Relaxed point defects in Ga2Se3 (Imm2)

Each is one defect in a periodic cell, named by the atoms that it adds and removes. Nearby atoms may have rearranged, and its site needn't be the most stable one. Unless it was free, the lattice is the bulk crystal's, which may come from another functional.

One Se vacancy (Ga20Se29, charge +2), relaxed in r2SCAN+rVV10:
49
Lattice="9.5859 -5.7892 2.778 9.5859 5.7892 -2.778 5.7515 5.7892 8.3341" pbc="T T T"
Se 11.383 5.675 -1.507
Ga 7.67 3.878 0.022
Ga 11.512 3.873 0.024
Se 17.501 -0.054 1.349
Se 5.704 0.048 1.31
Se 13.522 0.057 1.324
Se 9.591 -0.039 1.357
Se 17.223 3.943 1.532
Se 9.595 3.961 1.548
Se 13.411 3.996 1.548
Se 13.458 7.586 1.528
Se 5.77 3.995 1.55
Ga 2.469 1.749 2.38
Ga 16.68 1.775 2.402
Ga 9.579 -1.924 2.741
Ga 5.717 -1.804 2.733
Ga 13.461 -1.804 2.744
Ga 9.586 1.841 2.759
Ga 5.849 1.868 2.774
Ga 13.325 1.882 2.785
Se 7.639 5.799 4.068
Se 11.46 5.798 4.071
Se 15.338 5.787 4.073
Se 19.143 5.755 4.179
Se 11.524 -1.862 4.309
Se 7.706 1.809 4.332
Se 11.467 1.819 4.329
Se 15.283 1.805 4.327
Se 15.339 9.726 4.264
Ga 7.684 3.951 5.508
Ga 11.51 3.958 5.522
Ga 15.332 3.967 5.516
Ga 15.327 7.626 5.522
Ga 11.51 7.568 5.585
Ga 19.182 4.4 6.029
Se 13.353 0.006 6.845
Se 21.071 7.673 7.046
Se 9.587 4.015 7.061
Se 13.426 3.975 7.067
Se 9.585 7.646 7.102
Se 13.439 7.579 7.096
Se 17.25 7.602 7.058
Se 17.169 3.949 7.19
Se 21.196 3.934 7.177
Ga 13.434 -1.827 8.269
Ga 17.263 1.789 8.35
Ga 9.567 1.934 8.292
Ga 13.414 1.858 8.282
Se 15.309 1.775 9.846

One Se vacancy (Ga20Se29, charge -2), relaxed in r2SCAN+rVV10:
49
Lattice="9.5859 -5.7892 2.778 9.5859 5.7892 -2.778 5.7515 5.7892 8.3341" pbc="T T T"
Ga 7.692 3.919 -0.017
Ga 11.515 3.889 -0.024
Ga 11.439 7.551 0.007
Se 1.946 -0.051 1.311
Se 17.147 -0.049 1.303
Se 5.771 -0.009 1.397
Se 9.582 -0.029 1.355
Se 13.364 0.002 1.366
Se 5.761 3.955 1.54
Se 9.589 3.957 1.549
Se 13.412 7.64 1.52
Se 17.306 3.935 1.605
Se 13.428 3.967 1.554
Ga 5.791 -1.887 2.811
Ga 9.582 -1.874 2.797
Ga 13.415 -1.859 2.782
Ga 9.583 1.84 2.76
Ga 17.327 1.764 2.779
Ga 5.755 1.857 2.801
Ga 13.426 1.862 2.791
Se 7.556 5.818 4.11
Se 11.589 5.817 4.106
Se 15.55 5.791 4.169
Se 11.495 -1.875 4.345
Se 19.172 1.674 4.311
Se 15.347 1.85 4.296
Se 7.69 1.874 4.332
Se 11.484 1.877 4.32
Se 15.351 9.747 4.302
Ga 19.168 4.339 4.95
Ga 11.496 7.716 5.494
Ga 15.4 3.926 5.614
Ga 22.963 3.93 5.612
Ga 7.731 4.007 5.576
Ga 11.465 4.002 5.576
Ga 15.392 7.661 5.604
Se 13.191 0.008 6.954
Se 17.326 3.952 7.031
Se 21.022 3.952 7.014
Se 9.6 4.05 7.093
Se 13.427 3.959 7.082
Se 9.585 7.637 7.064
Se 13.412 7.615 7.063
Se 17.278 7.636 7.087
Se 21.063 7.679 7.093
Ga 9.597 1.45 7.924
Ga 17.256 1.922 8.281
Ga 13.368 1.876 8.394
Se 15.346 1.834 9.856

One Se vacancy (Ga20Se29, charge +1, atomic moments summing to 0.6 μB), relaxed in r2SCAN+rVV10:
49
Lattice="9.5859 -5.7892 2.778 9.5859 5.7892 -2.778 5.7515 5.7892 8.3341" pbc="T T T"
Se 11.231 5.597 -1.492
Ga 11.51 3.829 0.028
Ga 7.687 3.857 0
Se 17.585 -0.141 1.341
Se 9.579 -0.044 1.379
Se 13.499 0.156 1.397
Se 5.488 0.252 1.389
Se 17.24 3.843 1.492
Se 13.395 4.034 1.544
Se 9.597 3.924 1.561
Se 5.807 4.071 1.552
Se 13.495 7.621 1.584
Ga 16.041 1.534 1.833
Ga 2.881 1.509 2.171
Ga 9.591 -1.924 2.796
Ga 13.472 -1.759 2.769
Ga 5.763 -1.683 2.77
Ga 9.599 1.833 2.778
Ga 5.885 2.027 2.903
Ga 13.333 1.986 2.927
Se 7.669 5.79 4.077
Se 11.469 5.797 4.083
Se 15.354 5.778 4.07
Se 19.184 5.757 4.161
Se 11.605 -2.039 4.31
Se 15.307 1.811 4.313
Se 15.346 9.717 4.273
Se 7.749 1.813 4.386
Se 11.435 1.822 4.391
Ga 15.322 3.921 5.473
Ga 7.697 3.966 5.544
Ga 15.328 7.606 5.528
Ga 11.488 3.972 5.562
Ga 11.548 7.588 5.576
Ga 19.185 4.377 5.997
Se 13.381 0.017 6.861
Se 21.078 7.783 7.039
Se 9.585 4.046 7.112
Se 13.426 3.99 7.074
Se 13.446 7.522 7.113
Se 17.258 7.55 7.063
Se 9.611 7.712 7.067
Se 17.174 3.935 7.158
Se 21.184 3.981 7.207
Ga 13.418 -1.801 8.3
Ga 17.259 1.798 8.342
Ga 9.567 1.926 8.295
Ga 13.434 1.877 8.284
Se 15.328 1.786 9.838

One Ga vacancy (Ga19Se30, charge -3), relaxed in r2SCAN+rVV10:
49
Lattice="9.5859 -5.7892 2.778 9.5859 5.7892 -2.778 5.7515 5.7892 8.3341" pbc="T T T"
Ga 11.501 3.942 0.014
Ga 7.688 3.959 0.02
Se 9.56 -0.008 1.306
Se 1.887 -0.015 1.351
Se 5.666 -0.04 1.371
Se 13.468 -0.037 1.374
Se 17.246 0.001 1.356
Se 5.759 3.922 1.536
Se 13.427 3.917 1.528
Se 13.428 7.607 1.524
Se 9.597 4.054 1.557
Ga 9.584 1.798 2.583
Ga 17.222 1.953 2.695
Ga 5.866 -1.873 2.841
Ga 13.327 -1.872 2.847
Ga 5.784 1.822 2.777
Ga 13.396 1.826 2.783
Se 7.672 5.774 4.118
Se 11.511 5.799 4.129
Se 15.342 5.782 4.126
Se 7.765 -1.853 4.222
Se 11.409 -1.875 4.199
Se 19.172 1.853 4.244
Se 7.702 1.832 4.281
Se 15.328 1.833 4.311
Se 11.461 1.851 4.266
Se 15.342 9.752 4.32
Ga 11.535 -3.848 5.462
Ga 7.668 3.911 5.525
Ga 11.548 3.917 5.535
Ga 19.157 3.924 5.502
Ga 19.189 7.653 5.545
Ga 15.342 3.93 5.567
Ga 15.337 7.629 5.562
Ga 11.498 7.668 5.553
Se 9.552 0.014 6.88
Se 13.351 -0.019 6.872
Se 21.089 3.964 7.05
Se 21.105 7.646 7.049
Se 13.427 3.941 7.099
Se 17.278 3.933 7.073
Se 9.598 3.965 7.064
Se 9.582 7.642 7.054
Se 13.412 7.635 7.093
Se 17.267 7.622 7.087
Ga 13.439 -1.864 8.296
Ga 13.557 1.789 8.374
Ga 17.145 1.811 8.382
Se 15.347 2.04 9.875

One Ga vacancy (Ga19Se30, charge -2, atomic moments summing to 0.6 μB), relaxed in r2SCAN+rVV10:
49
Lattice="9.5859 -5.7892 2.778 9.5859 5.7892 -2.778 5.7515 5.7892 8.3341" pbc="T T T"
Ga 7.671 3.947 -0.009
Ga 11.514 3.935 -0.009
Se 1.976 -0.01 1.342
Se 17.177 0 1.345
Se 5.938 -0.028 1.382
Se 9.557 -0.024 1.428
Se 13.223 -0.036 1.374
Se 13.433 3.94 1.515
Se 5.752 3.951 1.52
Se 9.594 4.044 1.525
Se 13.434 7.589 1.52
Ga 9.582 1.882 2.692
Ga 17.227 1.941 2.709
Ga 13.414 1.85 2.773
Ga 5.768 1.863 2.777
Ga 5.886 -1.9 2.859
Ga 13.306 -1.899 2.858
Se 7.676 5.77 4.101
Se 11.51 5.794 4.11
Se 15.34 5.787 4.101
Se 11.401 -1.88 4.227
Se 7.769 -1.858 4.258
Se 7.685 1.849 4.298
Se 15.322 1.814 4.306
Se 19.172 1.831 4.253
Se 11.484 1.864 4.282
Se 15.344 9.775 4.315
Ga 11.526 -3.854 5.479
Ga 7.676 3.939 5.542
Ga 11.529 3.943 5.547
Ga 15.337 3.932 5.541
Ga 19.165 3.916 5.498
Ga 15.336 7.642 5.529
Ga 19.198 7.635 5.54
Ga 11.483 7.66 5.535
Se 9.553 0.004 6.87
Se 13.347 -0.03 6.862
Se 21.093 3.96 7.049
Se 9.58 7.635 7.047
Se 13.43 3.918 7.077
Se 17.268 3.916 7.05
Se 9.6 3.966 7.088
Se 13.415 7.635 7.063
Se 17.255 7.625 7.066
Se 21.104 7.636 7.052
Ga 13.445 -1.869 8.291
Ga 13.555 1.77 8.367
Ga 17.139 1.801 8.368
Se 15.345 2.04 9.867

One interstitial Se atom (Ga20Se31, charge -2), loosely relaxed in r2SCAN+rVV10:
51
Lattice="9.5859 -5.7892 2.778 9.5859 5.7892 -2.778 5.7515 5.7892 8.3341" pbc="T T T"
Se 11.495 5.773 -1.317
Se 11.503 1.756 -0.11
Ga 15.291 3.924 0.057
Ga 7.716 3.955 0.111
Ga 11.448 7.638 0.057
Ga 11.489 4.066 0.301
Se 13.822 -0.308 1.402
Se 5.799 0.001 1.43
Se 17.378 -0.01 1.438
Se 9.548 -0.07 1.512
Se 13.379 7.65 1.536
Se 17.202 3.886 1.635
Se 5.785 3.918 1.67
Se 13.535 4.031 1.733
Se 9.462 4.108 1.817
Ga 12.75 1.692 1.95
Ga 13.454 -1.998 2.928
Ga 9.51 -1.909 2.923
Ga 5.802 1.829 2.902
Ga 17.164 1.791 2.922
Ga 9.485 1.895 2.866
Se 11.648 5.932 4.049
Se 11.602 1.8 4.095
Se 19.179 5.612 4.084
Se 15.37 5.694 4.198
Se 14.927 9.836 4.158
Se 11.503 -1.846 4.388
Se 15.313 1.8 4.364
Se 19.152 1.813 4.397
Se 7.654 5.671 4.387
Se 7.659 1.805 4.487
Ga 11.962 3.935 5.253
Ga 15.207 7.709 5.361
Se 17.388 8.718 5.532
Ga 15.537 3.807 5.599
Ga 11.559 7.658 5.634
Ga 19.138 3.89 5.658
Ga 7.715 3.845 5.959
Se 13.308 0.137 6.819
Se 10.179 3.934 6.766
Se 13.617 3.99 7.078
Se 21.039 3.971 7.122
Se 21.082 7.613 7.083
Se 9.646 7.499 7.199
Se 13.504 7.642 7.151
Se 17.321 3.957 7.259
Ga 9.907 1.853 7.991
Ga 13.188 -1.77 8.169
Ga 13.465 1.904 8.357
Ga 17.303 1.812 8.45
Se 15.337 1.82 9.954

One interstitial Ga atom (Ga21Se30, charge +3), relaxed in r2SCAN+rVV10:
51
Lattice="9.5859 -5.7892 2.778 9.5859 5.7892 -2.778 5.7515 5.7892 8.3341" pbc="T T T"
Se 11.306 5.747 -1.404
Ga 7.689 3.908 -0.024
Ga 11.505 3.776 0.068
Ga 15.357 3.774 0.081
Ga 11.495 7.726 0.064
Ga 3.833 -0.023 0.234
Se 9.501 -0.028 1.344
Se 13.412 -0.03 1.335
Se 17.329 -0.031 1.327
Se 5.939 -0.039 1.386
Se 13.416 7.56 1.547
Se 9.59 3.939 1.555
Se 17.273 3.942 1.564
Se 5.787 3.98 1.551
Se 13.425 3.965 1.552
Ga 9.58 -1.89 2.76
Ga 9.609 1.823 2.783
Ga 13.444 1.813 2.784
Ga 17.24 1.811 2.781
Ga 5.751 1.941 2.841
Ga 13.424 -1.787 2.862
Se 7.695 5.75 4.088
Se 11.409 5.75 4.078
Se 15.297 5.731 4.094
Se 19.148 5.72 4.122
Se 11.481 -1.81 4.335
Se 7.668 1.788 4.33
Se 11.522 1.793 4.321
Se 15.344 1.795 4.327
Se 19.168 1.784 4.322
Se 15.316 9.726 4.343
Ga 7.537 3.921 5.509
Ga 11.658 3.918 5.486
Ga 11.647 7.592 5.477
Ga 15.343 7.577 5.518
Ga 15.375 3.91 5.556
Ga 19.182 3.884 5.578
Ga 19.168 7.497 5.623
Se 13.41 -0.061 6.872
Se 9.589 3.813 7.028
Se 9.587 7.703 7.023
Se 13.449 3.942 7.117
Se 17.268 3.948 7.126
Se 21.096 3.945 7.128
Se 17.232 7.538 7.099
Se 21.104 7.544 7.096
Se 13.446 7.575 7.097
Ga 13.399 -1.869 8.344
Ga 13.411 1.794 8.29
Ga 17.119 1.812 8.264
Se 15.305 1.781 9.872

One interstitial Ga atom (Ga21Se30, charge +1), relaxed in r2SCAN+rVV10:
51
Lattice="9.5859 -5.7892 2.778 9.5859 5.7892 -2.778 5.7515 5.7892 8.3341" pbc="T T T"
Ga 7.679 3.954 -0.039
Ga 11.522 4.017 0.009
Ga 11.528 7.667 -0.006
Ga 11.504 1.1 1.011
Se 5.73 0.018 1.325
Se 17.269 0.024 1.324
Se 1.917 0.055 1.317
Se 9.289 -0.097 1.403
Se 13.713 -0.07 1.418
Se 17.269 3.949 1.545
Se 5.788 3.953 1.549
Se 9.567 4.046 1.517
Se 13.478 4.023 1.521
Se 13.443 7.654 1.523
Ga 5.79 -1.838 2.743
Ga 9.595 -1.978 2.817
Ga 13.461 -1.976 2.825
Ga 5.792 1.848 2.788
Ga 17.278 1.849 2.793
Ga 9.645 1.943 2.77
Ga 13.468 1.946 2.817
Se 7.659 5.805 4.083
Se 11.51 5.802 4.067
Se 15.337 5.768 4.066
Se 11.528 -1.792 4.305
Se 7.713 1.855 4.315
Se 15.381 1.85 4.35
Se 19.202 1.854 4.312
Se 11.544 1.84 4.36
Ga 15.258 7.666 5.417
Ga 7.694 3.965 5.527
Ga 11.549 3.99 5.537
Ga 19.212 3.958 5.541
Ga 11.521 7.654 5.498
Ga 15.383 3.972 5.562
Se 9.559 -0.02 6.841
Se 13.388 0.029 6.838
Se 17.265 7.792 6.867
Se 9.607 7.582 7.047
Se 13.433 7.635 7.05
Se 5.761 4.01 7.05
Se 9.627 3.999 7.066
Se 13.461 3.997 7.089
Se 17.299 4.007 7.106
Se 21.124 3.991 7.071
Se 21.11 7.636 7.053
Ga 9.703 1.864 8.201
Ga 13.445 -1.806 8.281
Ga 13.448 1.865 8.286
Ga 17.277 1.865 8.291
Se 15.358 1.784 9.831

One interstitial Ga atom (Ga21Se30, charge +2, atomic moments summing to 0.7 μB), relaxed in r2SCAN+rVV10:
51
Lattice="9.5859 -5.7892 2.778 9.5859 5.7892 -2.778 5.7515 5.7892 8.3341" pbc="T T T"
Ga 7.686 3.95 -0.019
Ga 11.528 4.035 -0.006
Ga 11.53 7.677 0.032
Ga 11.545 0.285 0.423
Se 5.755 0.027 1.349
Se 1.924 0.077 1.334
Se 9.259 -0.057 1.435
Se 17.288 0.04 1.364
Se 13.81 -0.061 1.472
Se 9.608 3.981 1.518
Se 13.452 3.972 1.512
Se 5.814 3.966 1.597
Se 17.255 3.972 1.577
Se 13.439 7.661 1.559
Ga 5.788 -1.846 2.751
Ga 5.776 1.852 2.819
Ga 9.576 1.932 2.809
Ga 13.489 1.935 2.827
Ga 17.29 1.872 2.829
Ga 9.585 -1.962 2.872
Ga 13.486 -1.977 2.892
Se 11.517 5.824 4.041
Se 7.67 5.847 4.097
Se 15.353 5.816 4.056
Se 11.531 -1.771 4.337
Se 11.526 1.832 4.273
Se 7.696 1.863 4.354
Se 15.375 1.883 4.378
Se 19.203 1.874 4.358
Ga 15.23 7.72 5.399
Ga 7.695 4 5.534
Ga 11.521 3.994 5.485
Ga 15.288 4.029 5.542
Ga 19.291 4.005 5.535
Ga 11.518 7.657 5.496
Se 9.534 0.009 6.84
Se 13.386 0.044 6.833
Se 17.261 7.858 6.83
Se 9.64 4.04 7.049
Se 13.431 7.646 7.048
Se 21.106 7.638 7.049
Se 13.407 4.016 7.083
Se 17.284 3.981 7.09
Se 21.143 4.02 7.107
Se 5.761 4.068 7.058
Se 9.623 7.604 7.08
Ga 9.719 1.908 8.182
Ga 13.452 -1.779 8.288
Ga 13.437 1.879 8.277
Ga 17.27 1.849 8.374
Se 15.33 1.819 9.858

Ga in place of one Se atom (Ga21Se29, charge +3), relaxed in r2SCAN+rVV10:
50
Lattice="9.5859 -5.7892 2.778 9.5859 5.7892 -2.778 5.7515 5.7892 8.3341" pbc="T T T"
Se 11.281 5.761 -1.475
Ga 7.613 3.872 -0.07
Ga 11.603 3.906 -0.05
Se 9.514 -0.051 1.337
Se 5.693 -0.045 1.346
Se 13.416 0.007 1.283
Se 17.3 -0.023 1.338
Se 9.59 3.882 1.444
Se 5.77 3.945 1.521
Se 13.45 3.986 1.532
Se 13.456 7.601 1.526
Se 17.326 3.898 1.626
Ga 2.405 1.811 2.433
Ga 9.37 6.447 2.401
Ga 13.446 -1.81 2.738
Ga 5.83 1.819 2.742
Ga 13.414 1.853 2.716
Ga 5.822 -1.877 2.809
Ga 9.591 -1.905 2.772
Ga 9.601 1.779 2.781
Ga 17.158 1.751 2.802
Se 15.284 5.798 4.043
Se 11.476 5.858 3.978
Se 7.493 5.818 4.087
Se 11.535 -1.813 4.314
Se 7.696 1.798 4.313
Se 11.518 1.821 4.277
Se 15.297 1.81 4.335
Ga 7.7 3.894 5.522
Ga 11.475 3.932 5.468
Ga 15.295 3.967 5.485
Ga 11.485 7.673 5.538
Ga 15.34 7.658 5.472
Ga 19.16 4.391 5.907
Se 13.37 0.033 6.808
Se 9.553 0.02 6.88
Se 5.755 3.988 7.018
Se 13.383 4.016 7.021
Se 9.6 4.053 7.039
Se 13.419 7.573 7.024
Se 17.263 7.63 7.014
Se 21.094 7.64 7.047
Se 17.164 3.999 7.138
Se 21.171 3.995 7.113
Se 9.588 7.625 7.071
Ga 13.436 -1.802 8.23
Ga 9.609 1.943 8.279
Ga 13.39 1.886 8.251
Ga 17.243 1.895 8.365
Se 15.298 1.81 9.818

Ga in place of one Se atom (Ga21Se29, charge -1), relaxed in r2SCAN+rVV10:
50
Lattice="9.5859 -5.7892 2.778 9.5859 5.7892 -2.778 5.7515 5.7892 8.3341" pbc="T T T"
Ga 7.698 3.914 -0.016
Ga 11.516 3.926 -0.003
Ga 11.453 7.586 0.019
Se 1.916 -0.021 1.331
Se 9.581 -0.031 1.342
Se 13.377 0.018 1.334
Se 17.19 -0.033 1.326
Se 5.766 0.009 1.365
Se 5.753 3.976 1.512
Se 13.412 7.638 1.526
Se 17.279 3.934 1.566
Se 9.586 3.955 1.553
Se 13.434 3.994 1.552
Ga 13.428 -1.852 2.743
Ga 9.585 1.836 2.75
Ga 5.764 -1.862 2.785
Ga 9.578 -1.878 2.776
Ga 17.313 1.789 2.799
Ga 5.729 1.883 2.761
Ga 13.44 1.878 2.759
Se 7.519 5.796 4.116
Se 11.618 5.792 4.107
Se 15.693 5.788 4.162
Se 11.507 -1.876 4.306
Se 19.175 1.705 4.348
Se 15.344 1.844 4.304
Se 7.658 1.884 4.286
Se 11.504 1.868 4.291
Se 15.344 9.757 4.297
Ga 19.175 4.096 5.361
Ga 11.514 7.645 5.539
Ga 15.411 3.918 5.6
Ga 22.959 3.924 5.6
Ga 7.723 3.981 5.573
Ga 11.473 3.972 5.567
Ga 15.394 7.67 5.584
Ga 9.495 -0.029 6.212
Se 13.065 -0.006 6.939
Se 17.288 3.93 7.124
Se 21.065 3.929 7.11
Se 13.436 3.96 7.069
Se 9.602 4.076 7.109
Se 9.592 7.607 7.084
Se 13.447 7.59 7.079
Se 17.288 7.666 7.08
Se 21.055 7.678 7.078
Ga 9.604 1.671 8.108
Ga 17.248 1.857 8.328
Ga 13.372 1.871 8.362
Se 15.312 1.804 9.869

Ga in place of one Se atom (Ga21Se29, charge -3), loosely relaxed in r2SCAN+rVV10:
50
Lattice="9.5859 -5.7892 2.778 9.5859 5.7892 -2.778 5.7515 5.7892 8.3341" pbc="T T T"
Ga 7.663 3.975 -0.117
Ga 11.517 3.976 -0.123
Se 2.009 0.028 1.282
Se 9.596 -0.029 1.304
Se 17.163 0.022 1.283
Se 5.782 0.078 1.32
Se 13.396 0.067 1.301
Se 9.589 3.927 1.456
Se 17.269 3.91 1.515
Se 5.766 4.003 1.462
Se 13.41 3.995 1.46
Se 13.446 7.686 1.473
Ga 13.373 -1.785 2.742
Ga 9.576 1.832 2.709
Ga 5.821 -1.775 2.762
Ga 9.597 -1.827 2.815
Ga 5.725 1.933 2.762
Ga 13.445 1.915 2.75
Ga 17.694 1.735 2.967
Ga 20.67 1.754 2.966
Se 7.648 5.814 4.119
Se 11.47 5.806 4.102
Se 15.271 5.779 4.103
Se 15.309 1.892 4.241
Se 11.521 -1.881 4.283
Se 7.679 1.88 4.27
Se 11.482 1.871 4.259
Se 15.35 9.772 4.331
Ga 19.175 1.19 4.865
Ga 19.185 3.611 5.286
Ga 11.509 3.943 5.546
Ga 15.351 3.91 5.539
Ga 15.336 7.642 5.51
Ga 19.178 7.602 5.489
Ga 11.52 7.743 5.473
Ga 7.675 3.956 5.563
Se 9.549 -0.034 6.887
Se 13.423 0 6.901
Se 13.41 7.611 7.05
Se 17.246 7.62 7.049
Se 9.586 7.703 6.998
Se 9.6 3.989 7.082
Se 13.416 3.963 7.095
Se 17.231 4.029 7.067
Se 21.112 4.038 7.072
Se 21.081 7.688 7.055
Ga 13.42 -1.872 8.33
Ga 13.428 1.854 8.321
Ga 17.211 1.955 8.275
Se 15.34 1.848 9.857

Ga in place of one Se atom (Ga21Se29, charge -2, atomic moments summing to 0.6 μB), loosely relaxed in r2SCAN+rVV10:
50
Lattice="9.5859 -5.7892 2.778 9.5859 5.7892 -2.778 5.7515 5.7892 8.3341" pbc="T T T"
Ga 7.666 3.924 -0.117
Ga 11.518 3.927 -0.124
Ga 11.361 7.451 0.139
Se 2.034 -0.033 1.246
Se 5.788 0.034 1.345
Se 13.361 0.022 1.336
Se 17.124 -0.028 1.266
Se 9.571 -0.041 1.367
Se 9.592 3.965 1.44
Se 5.782 3.974 1.476
Se 13.401 3.966 1.469
Se 13.514 7.655 1.512
Se 17.257 3.858 1.572
Ga 9.58 1.867 2.717
Ga 5.816 -1.82 2.785
Ga 13.378 -1.827 2.783
Ga 5.778 1.901 2.762
Ga 13.405 1.89 2.752
Ga 9.588 -1.868 2.854
Ga 17.422 1.656 2.942
Se 11.434 5.866 4.033
Se 19.153 5.723 4.138
Se 15.285 5.766 4.078
Se 7.67 5.862 4.064
Se 11.518 -1.929 4.338
Se 7.703 1.886 4.285
Se 11.469 1.881 4.268
Se 15.245 1.855 4.29
Se 15.356 9.781 4.301
Ga 19.193 1.604 4.576
Ga 15.357 3.927 5.539
Ga 7.678 3.999 5.512
Ga 11.508 3.997 5.487
Ga 15.343 7.641 5.476
Ga 11.521 7.729 5.484
Ga 19.18 3.784 5.562
Se 13.421 -0.001 6.881
Se 9.603 3.999 7.046
Se 13.428 7.576 7.036
Se 17.25 7.596 7.019
Se 9.587 7.682 7.013
Se 21.078 7.676 7.036
Se 13.41 3.985 7.064
Se 17.2 4.064 7.145
Se 21.145 4.076 7.148
Ga 9.594 1.836 8.238
Ga 13.412 -1.851 8.323
Ga 13.419 1.869 8.293
Ga 17.214 1.939 8.289
Se 15.322 1.838 9.847
